Relaxed structures: Pa-3 MgSe2(110) on Fm-3m HfO2(110)

1 cell of MgSe2(110) on 3 of HfO2(110), with [001] along [1-1-2]; the film is strained by −4.2% and −4.2% in the plane and +3.3% along its normal. The learned potential PET-MAD placed the film on the substrate, for up to three pairs of terminations. DFT then relaxed up to 6 Å on each side of the interface, with the rest of the substrate held and the rest of the film rigid, and the same atoms of each slab alone.

The interface (33 Hf, 16 Mg, 66 O and 32 Se atoms), relaxed in r2SCAN+rVV10:
147
Lattice="3.5624 5.0379 0 -7.1247 5.0379 0 0 0 51.2" pbc="T T F"
O -5.343 3.824 6.598
O -1.781 3.824 6.598
O 1.782 3.824 6.598
O -5.343 6.25 6.6
O -1.781 6.25 6.6
O 1.782 6.25 6.6
Hf -3.561 5.034 6.855
Hf 0.001 5.034 6.855
Hf -3.561 10.072 6.855
Hf -1.779 2.517 8.253
Hf -5.342 7.554 8.253
Hf -1.779 7.554 8.253
O 0.001 1.262 8.425
O -3.56 3.763 8.424
O 0.002 3.763 8.424
O -3.561 6.3 8.425
O 0.001 6.3 8.425
O -3.56 8.801 8.424
O -1.78 1.262 10.205
O -5.343 3.783 10.204
O -1.781 3.783 10.204
O 1.782 3.783 10.204
O -5.343 6.3 10.205
O -1.78 6.3 10.205
Hf -0.001 0 10.277
Hf -3.563 5.038 10.277
Hf -0.001 5.038 10.277
O 0 1.26 11.99
Hf -1.781 2.519 11.99
Hf 1.781 2.519 11.99
O -3.562 3.778 11.99
O 0 3.779 11.99
O -3.562 6.297 11.99
O 0 6.297 11.99
Hf -1.781 7.557 11.99
O -3.562 8.816 11.99
Hf 0 0 13.772
O -1.781 1.259 13.772
O -5.344 3.778 13.772
O -1.781 3.778 13.772
O 1.781 3.779 13.772
Hf -3.562 5.038 13.772
Hf 0 5.038 13.772
O -5.343 6.297 13.772
O -1.781 6.297 13.772
O 0 1.26 15.553
Hf -1.781 2.519 15.553
Hf 1.781 2.519 15.553
O -3.562 3.778 15.553
O 0 3.779 15.553
O -3.562 6.297 15.553
O 0 6.297 15.553
Hf -1.781 7.557 15.553
O -3.562 8.816 15.553
Hf 0 0 17.334
O -1.781 1.259 17.334
O -5.344 3.778 17.334
O -1.781 3.778 17.334
O 1.781 3.779 17.334
Hf -3.562 5.038 17.334
Hf 0 5.038 17.334
O -5.343 6.297 17.334
O -1.781 6.297 17.334
O 0 1.26 19.115
Hf -1.781 2.519 19.115
Hf 1.781 2.519 19.115
O -3.562 3.778 19.115
O 0 3.779 19.115
O -3.562 6.297 19.115
O 0 6.297 19.115
Hf -1.781 7.557 19.115
O -3.562 8.816 19.115
O -1.774 6.043 20.652
O 1.867 3.618 20.817
Hf -3.484 5.037 20.881
Hf -0.022 5.042 20.891
O 1.726 6.16 20.915
Hf -3.587 10.002 20.884
O -1.755 3.644 20.995
O -5.304 6.125 20.976
O -1.924 8.599 21.007
O -0.081 1.522 22.637
Hf -5.286 7.459 22.598
Hf -2.024 2.489 22.7
O -3.308 6.434 22.682
O -0.258 6.443 22.658
O -3.781 3.975 22.816
O 0.575 4.055 22.784
O -3.721 9.01 22.857
Hf -1.861 7.819 23.101
O -1.689 4.055 23.988
O -5.262 6.267 24.234
Hf -0.034 0.315 24.405
O -1.926 1.393 24.352
Hf 0.089 5.048 24.403
Hf -3.379 5.215 24.486
O -1.629 6.389 24.889
O -2.125 8.9 24.868
O 1.8 4.316 25.399
Se -0.615 2.196 26.361
Mg -1.833 7.673 26.471
Se -2.973 3.934 26.917
Se -4.039 6.096 27.067
Mg 1.973 4.892 27.282
Se 0.521 3.007 28.246
Se -2.942 9.27 28.434
Se -1.068 6.343 29.218
Mg -1.65 3.782 29.474
Mg -5.236 6.211 29.504
Se 1.276 6.242 29.492
Se -3.816 8.197 30.369
Se -3.844 4.395 30.816
Mg -1.656 7.431 31.717
Se 0.543 1.364 31.801
Se -0.329 3.556 31.82
Mg 1.892 4.964 31.784
Se -3.067 5.518 32.747
Se 0.504 6.773 33.16
Mg -1.671 3.702 34.126
Se 2.495 3.756 34.132
Mg -5.235 6.22 34.132
Se -2.275 8.68 34.128
Se -0.28 5.661 35.1
Se -0.28 1.881 35.514
Se -3.009 3.865 36.478
Mg 1.891 4.958 36.486
Se -3.897 6.052 36.484
Mg -1.671 7.473 36.483
Se 0.495 2.999 37.454
Se -3.059 9.292 37.866
Mg -1.673 3.701 38.839
Mg -5.233 6.221 38.833
Se 1.287 6.161 38.834
Se -1.067 6.275 38.839
Se -3.823 8.181 39.825
Se -3.836 4.409 40.157
Se 0.483 1.314 41.114
Se -0.314 3.525 41.07
Mg 1.899 4.884 41.335
Mg -1.625 7.568 41.29
Se -2.997 5.51 42.094
Se 0.488 6.654 42.778
Mg -5.178 6.245 43.221
Mg -1.622 3.715 43.271
Se -2.258 8.779 43.619
Se 2.472 3.71 43.728
Se -0.45 5.49 44.642

The strained slab of Pa-3 MgSe2(110) alone (16 Mg and 32 Se atoms), relaxed in r2SCAN+rVV10:
48
Lattice="3.5624 5.0379 0 -7.1247 5.0379 0 0 0 32" pbc="T T F"
Se -0.438 1.709 6.651
Se -3.049 3.813 7.543
Se -3.828 6.084 7.66
Mg 1.893 5.017 8.026
Mg -1.671 7.514 8.078
Se 0.388 2.951 8.511
Se -3.078 9.336 9.211
Mg -1.768 3.67 9.945
Mg -5.164 6.293 9.989
Se -1.088 6.197 10.2
Se 1.264 6.155 10.246
Se -3.849 8.186 11.136
Se -3.865 4.419 11.481
Se 0.564 1.352 12.423
Se -0.375 3.516 12.425
Mg 1.884 4.932 12.531
Mg -1.678 7.491 12.5
Se -3.078 5.507 13.435
Se 0.493 6.762 13.848
Mg -1.682 3.691 14.814
Se 2.484 3.745 14.82
Mg -5.246 6.209 14.82
Se -2.286 8.669 14.816
Se -0.29 5.65 15.788
Se -0.291 1.87 16.202
Se -3.02 3.854 17.166
Mg 1.88 4.947 17.174
Se -3.908 6.041 17.172
Mg -1.682 7.463 17.171
Se 0.484 2.988 18.142
Se -3.069 9.281 18.554
Mg -1.683 3.69 19.526
Se 1.276 6.15 19.522
Mg -5.244 6.21 19.521
Se -1.078 6.264 19.526
Se -3.834 8.17 20.513
Se -3.847 4.398 20.845
Se 0.473 1.303 21.802
Se -0.324 3.514 21.758
Mg 1.889 4.873 22.023
Mg -1.635 7.557 21.978
Se -3.007 5.499 22.782
Se 0.477 6.643 23.466
Mg -5.189 6.234 23.909
Mg -1.633 3.704 23.959
Se -2.269 8.768 24.307
Se 2.462 3.699 24.416
Se -0.46 5.479 25.33
